Relaxed surfaces of GeCuPt14 (P4/mmm)

Miller indices refer to the conventional cell with roughly a = 5.5 Å, c = 7.8 Å. A slab's termination, or an adsorbate's site, needn't be the most stable one. Unless it was free, the lattice is the bulk crystal's, which may come from another functional.

A (101) slab (2 Cu, 2 Ge and 28 Pt atoms), relaxed in RPBE with the first 16 atoms held:
32
Lattice="5.6176 0 0 0 9.7465 0 0 0 21.1253" pbc="T T F"
Ge 0 0.037 5.876
Pt 2.809 0.039 5.876
Pt 1.409 2.49 5.872
Pt 4.208 2.49 5.872
Pt 0 4.92 5.876
Cu 2.809 4.915 5.851
Pt 1.399 7.332 5.88
Pt 4.219 7.332 5.88
Pt 0 1.652 8.163
Pt 2.809 1.652 8.163
Pt 1.407 4.101 8.15
Pt 4.21 4.101 8.15
Pt 0 6.525 8.163
Pt 2.809 6.525 8.163
Pt 1.407 8.95 8.175
Pt 4.21 8.95 8.175
Pt 1.405 0.825 10.432
Pt 4.213 0.825 10.432
Pt 2.809 3.273 10.421
Pt 1.407 5.715 10.423
Pt 4.211 5.715 10.423
Cu 2.809 8.135 10.45
Pt 0 8.151 10.433
Ge 0 3.276 10.662
Pt 2.809 4.897 12.748
Pt 1.418 7.345 12.699
Pt 4.199 7.345 12.699
Pt 2.809 9.742 12.706
Pt 0 0.016 12.753
Pt 1.401 2.449 12.769
Pt 4.217 2.449 12.769
Pt 0 4.893 12.757

A (101) slab with S added as an adsorbate (2 Cu, 2 Ge, 28 Pt and 1 S atoms), relaxed in RPBE with the first 16 atoms held:
33
Lattice="5.6176 0 0 0 9.7465 0 0 0 21.1253" pbc="T T F"
Pt 0 0.012 5.845
Pt 1.388 2.452 5.875
Pt 4.23 2.452 5.875
Pt 0 4.867 5.895
Pt 2.809 4.894 5.855
Pt 1.417 7.342 5.901
Pt 4.2 7.342 5.901
Pt 2.809 9.741 5.891
Pt 1.407 0.819 8.16
Pt 4.21 0.819 8.16
Ge 0 3.271 8.167
Pt 2.809 3.271 8.167
Pt 1.407 5.723 8.175
Pt 4.21 5.723 8.175
Pt 0 8.144 8.167
Cu 2.809 8.144 8.167
Pt 2.809 6.514 10.428
Pt 1.41 8.945 10.408
Pt 4.208 8.945 10.408
Pt 0 1.627 10.482
Pt 2.809 1.674 10.507
Pt 1.402 4.077 10.466
Pt 4.215 4.077 10.466
Pt 0 6.483 10.478
Cu 2.809 4.932 12.671
Pt 1.412 7.348 12.732
Pt 4.205 7.348 12.732
Ge 0 9.601 12.674
Pt 2.809 9.744 12.733
Pt 1.462 2.421 12.838
Pt 4.156 2.421 12.838
Pt 0 5.01 12.815
S 0 3.337 14.345

A (101) slab with S added as an adsorbate (2 Cu, 2 Ge, 28 Pt and 1 S atoms), relaxed in RPBE with the first 16 atoms held:
33
Lattice="5.6176 0 0 0 9.7465 0 0 0 21.1253" pbc="T T F"
Pt 0 0.012 5.845
Pt 1.388 2.452 5.875
Pt 4.23 2.452 5.875
Pt 0 4.867 5.895
Pt 2.809 4.894 5.855
Pt 1.417 7.342 5.901
Pt 4.2 7.342 5.901
Pt 2.809 9.741 5.891
Pt 1.407 0.819 8.16
Pt 4.21 0.819 8.16
Ge 0 3.271 8.167
Pt 2.809 3.271 8.167
Pt 1.407 5.723 8.175
Pt 4.21 5.723 8.175
Pt 0 8.144 8.167
Cu 2.809 8.144 8.167
Pt 0 1.634 10.407
Pt 2.809 1.634 10.426
Pt 1.404 4.108 10.457
Pt 4.213 4.108 10.457
Pt 0 6.511 10.473
Pt 2.809 6.545 10.477
Pt 1.398 8.922 10.459
Pt 4.22 8.922 10.459
Pt 2.809 0.021 12.722
Ge 0 0.187 12.684
Pt 1.426 2.454 12.715
Pt 4.192 2.454 12.715
Cu 2.809 4.867 12.696
Pt 0 4.794 12.85
Pt 1.438 7.325 12.853
Pt 4.18 7.325 12.853
S 0 6.444 14.403

A (101) slab (2 Cu, 2 Ge and 28 Pt atoms), relaxed in RPBE with the first 16 atoms held:
32
Lattice="5.6176 0 0 0 9.7465 0 0 0 21.1253" pbc="T T F"
Pt 0 0.012 5.845
Pt 1.388 2.452 5.875
Pt 4.23 2.452 5.875
Pt 0 4.867 5.895
Pt 2.809 4.894 5.855
Pt 1.417 7.342 5.901
Pt 4.2 7.342 5.901
Pt 2.809 9.741 5.891
Pt 1.407 0.819 8.16
Pt 4.21 0.819 8.16
Ge 0 3.271 8.167
Pt 2.809 3.271 8.167
Pt 1.407 5.723 8.175
Pt 4.21 5.723 8.175
Pt 0 8.144 8.167
Cu 2.809 8.144 8.167
Pt 0 1.634 10.445
Pt 2.809 1.643 10.443
Pt 2.809 6.516 10.438
Pt 1.403 8.945 10.433
Pt 4.215 8.945 10.433
Pt 1.414 4.092 10.452
Pt 4.203 4.092 10.452
Pt 0 6.512 10.451
Ge 0 0.036 12.745
Pt 2.809 0.015 12.729
Pt 1.411 2.474 12.732
Pt 4.207 2.474 12.732
Pt 0 4.897 12.723
Pt 1.401 7.31 12.722
Pt 4.216 7.31 12.722
Cu 2.809 4.897 12.753
